Relaxed structures: P-4m2 CdZnTe2(100) [zincblende (110)] on Pm-3m LaAlO3(110)

2 cells of CdZnTe2(100) on 3 of LaAlO3(110), with [001] along [1-11]; the film is strained by +4.3% and +2.5% in the plane and −2.1% along its normal. The learned potential PET-MAD placed the film on the substrate, for up to three pairs of terminations. DFT then relaxed up to 6 Å on each side of the interface, with the rest of the substrate held and the rest of the film rigid, and the same atoms of each slab alone.

The strained slab of P-4m2 CdZnTe2(100) [zincblende (110)] alone (10 Cd, 20 Te and 10 Zn atoms), relaxed in r2SCAN+rVV10:
40
Lattice="3.7748 5.3384 0 -7.5497 5.3384 0 0 0 33.6" pbc="T T F"
Te 1.249 5.389 6.917
Te -2.528 8.056 6.921
Zn -1.262 5.84 7.662
Zn -5.04 8.51 7.665
Cd -1.525 1.455 9.156
Cd -5.3 4.126 9.159
Te -2.436 4.172 9.304
Te -6.212 6.839 9.302
Te 1.202 5.323 11.393
Te -2.574 7.991 11.395
Zn -1.519 5.472 11.455
Zn -5.298 8.14 11.453
Cd -1.534 1.461 13.585
Cd -5.309 4.13 13.585
Te -2.439 4.184 13.585
Te -6.214 6.853 13.585
Te 1.181 5.298 15.753
Zn -1.541 5.451 15.753
Te -2.594 7.967 15.753
Zn -5.316 8.12 15.753
Cd -1.534 1.461 17.92
Cd -5.309 4.13 17.92
Te -2.439 4.184 17.921
Te -6.214 6.853 17.921
Te 1.181 5.298 20.088
Zn -1.541 5.451 20.089
Te -2.594 7.967 20.088
Zn -5.316 8.12 20.089
Cd -1.534 1.461 22.256
Cd -5.309 4.13 22.256
Te -2.439 4.184 22.257
Te -6.214 6.853 22.257
Te 1.178 5.302 24.441
Te -2.597 7.971 24.441
Zn -1.548 5.447 24.46
Zn -5.323 8.116 24.46
Cd -1.265 1.851 26
Cd -5.04 4.52 26
Te -2.353 4.316 26.683
Te -6.127 6.985 26.683

The interface (21 Al, 10 Cd, 21 La, 63 O, 20 Te and 10 Zn atoms), relaxed in r2SCAN+rVV10:
145
Lattice="3.7748 5.3384 0 -7.5497 5.3384 0 0 0 53.76" pbc="T T F"
O -5.662 4.324 7.042
O -1.887 4.324 7.042
O 1.888 4.324 7.042
O 0.001 2.528 7.943
O -3.774 7.867 7.943
O 0.001 7.867 7.943
La -3.774 5.275 8.007
La 0.001 5.275 8.007
La -3.774 10.614 8.007
Al -1.886 2.825 8.116
Al 1.889 2.824 8.116
Al -1.886 8.163 8.116
O -5.661 6.617 9.251
O -1.886 6.617 9.251
O 1.889 6.617 9.251
O -1.887 3.895 9.568
O 1.887 3.895 9.568
O -1.887 9.234 9.568
O 0 0.019 10.727
Al -5.661 5.342 10.726
Al -1.886 5.342 10.726
Al 1.888 5.342 10.726
O -3.774 5.357 10.727
O 0 5.357 10.727
La -0.002 2.647 10.752
La -3.777 7.986 10.752
La -0.002 7.985 10.752
O -1.887 1.38 12.02
O -5.662 6.718 12.02
O -1.887 6.718 12.02
O -5.66 4.064 12.134
O -1.885 4.064 12.134
O 1.889 4.064 12.134
La 0 0 13.402
O -3.775 2.669 13.402
Al -1.887 2.669 13.402
O 0 2.669 13.402
Al 1.887 2.669 13.402
La -3.775 5.338 13.402
La 0 5.338 13.402
O -3.775 8.008 13.402
Al -1.887 8.008 13.402
O -1.887 1.335 14.737
O -5.662 4.004 14.737
O -1.887 4.004 14.737
O 1.887 4.004 14.737
O -5.662 6.673 14.737
O -1.887 6.673 14.737
O 0 0 16.072
La -3.775 2.669 16.072
La 0 2.669 16.072
Al -5.662 5.338 16.072
O -3.775 5.338 16.072
Al -1.887 5.338 16.072
O 0 5.338 16.072
Al 1.887 5.338 16.072
La -3.775 8.008 16.072
O -1.887 1.335 17.406
O -5.662 4.004 17.406
O -1.887 4.004 17.406
O 1.887 4.004 17.406
O -5.662 6.673 17.406
O -1.887 6.673 17.406
La 0 0 18.741
O -3.775 2.669 18.741
Al -1.887 2.669 18.741
O 0 2.669 18.741
Al 1.887 2.669 18.741
La -3.775 5.338 18.741
La 0 5.338 18.741
O -3.775 8.008 18.741
Al -1.887 8.008 18.741
O -5.663 4.058 20.027
O -1.885 4.082 19.987
O 1.884 4.067 20.02
O -1.874 1.391 20.147
O -5.666 6.722 20.141
O -1.894 6.736 20.148
La 0.013 2.657 21.395
O -7.543 5.335 21.449
Al -5.646 5.333 21.425
Al -1.894 5.33 21.423
Al 1.879 5.337 21.438
O -3.774 5.354 21.404
O -0.005 5.396 21.418
La -3.789 7.974 21.419
La 0.004 7.992 21.384
O -1.855 3.837 22.517
O 1.841 3.894 22.596
O -1.849 9.269 22.636
O -1.939 6.542 22.947
O -5.669 6.597 22.926
O 1.939 6.563 22.937
Al -1.901 2.778 23.973
O -3.78 7.974 24.012
Al -1.894 8.092 23.976
Al 1.898 2.827 24.054
La -7.507 5.316 24.09
O -0.009 7.835 24.066
O 0.013 2.567 24.201
La -0.058 5.277 24.205
La -3.808 5.26 24.283
O -1.998 4.216 25.031
O 1.947 4.396 25.111
O -5.667 4.035 25.276
Te -4.695 7.265 27.113
Cd -2.03 8.261 27.205
Cd 1.898 4.551 27.391
Te -0.65 5.669 27.55
Te -0.644 1.226 29.056
Zn -1.731 3.843 29.112
Te -4.448 3.951 29.376
Zn -5.528 6.376 29.451
Cd 2.043 5.168 31.323
Te -0.815 4.933 31.418
Cd -1.723 7.621 31.435
Te -4.588 7.768 31.466
Te -0.676 1.199 33.568
Zn -1.728 3.715 33.569
Te -4.451 3.869 33.568
Zn -5.503 6.384 33.569
Te -0.832 4.984 35.737
Cd 2.036 5.038 35.736
Te -4.607 7.653 35.737
Cd -1.738 7.707 35.736
Te -0.676 1.199 37.904
Zn -1.728 3.715 37.904
Te -4.451 3.869 37.904
Zn -5.503 6.384 37.904
Te -0.832 4.984 40.072
Cd 2.036 5.038 40.072
Te -4.607 7.653 40.072
Cd -1.738 7.707 40.072
Te -0.676 1.199 42.24
Zn -1.728 3.715 42.24
Te -4.451 3.869 42.24
Zn -5.503 6.384 42.24
Te -0.807 5.025 44.37
Te -4.582 7.695 44.37
Cd 2.061 5.076 44.481
Cd -1.714 7.745 44.481
Zn -1.991 3.349 46.005
Zn -5.766 6.018 46.005
Te -0.732 1.124 46.738
Te -4.507 3.793 46.738

The strained slab of P-4m2 CdZnTe2(100) [zincblende (110)] alone (10 Cd, 20 Te and 10 Zn atoms), relaxed in r2SCAN+rVV10:
40
Lattice="3.7748 5.3384 0 -7.5497 5.3384 0 0 0 33.6" pbc="T T F"
Te -0.906 4.852 6.925
Te -4.682 7.521 6.925
Cd 1.777 4.643 7.618
Cd -1.999 7.312 7.616
Zn -1.715 3.705 9.136
Zn -5.49 6.374 9.136
Te -0.665 1.191 9.175
Te -4.44 3.859 9.176
Te -0.814 4.973 11.333
Te -4.59 7.643 11.333
Cd 2.057 5.027 11.371
Cd -1.719 7.696 11.372
Te -0.647 1.201 13.505
Zn -1.699 3.716 13.505
Te -4.422 3.87 13.505
Zn -5.474 6.386 13.505
Te -0.803 4.985 15.673
Cd 2.065 5.039 15.673
Te -4.578 7.654 15.673
Cd -1.71 7.708 15.673
Te -0.647 1.201 17.84
Zn -1.699 3.716 17.841
Te -4.422 3.87 17.84
Zn -5.474 6.386 17.841
Te -0.803 4.985 20.009
Cd 2.065 5.039 20.008
Te -4.578 7.654 20.009
Cd -1.71 7.708 20.008
Te -0.647 1.201 22.176
Zn -1.699 3.716 22.177
Te -4.422 3.87 22.176
Zn -5.474 6.386 22.177
Te -0.778 5.027 24.307
Te -4.553 7.696 24.307
Cd 2.09 5.077 24.418
Cd -1.685 7.747 24.418
Zn -1.963 3.35 25.942
Zn -5.737 6.019 25.942
Te -0.704 1.126 26.675
Te -4.479 3.795 26.675
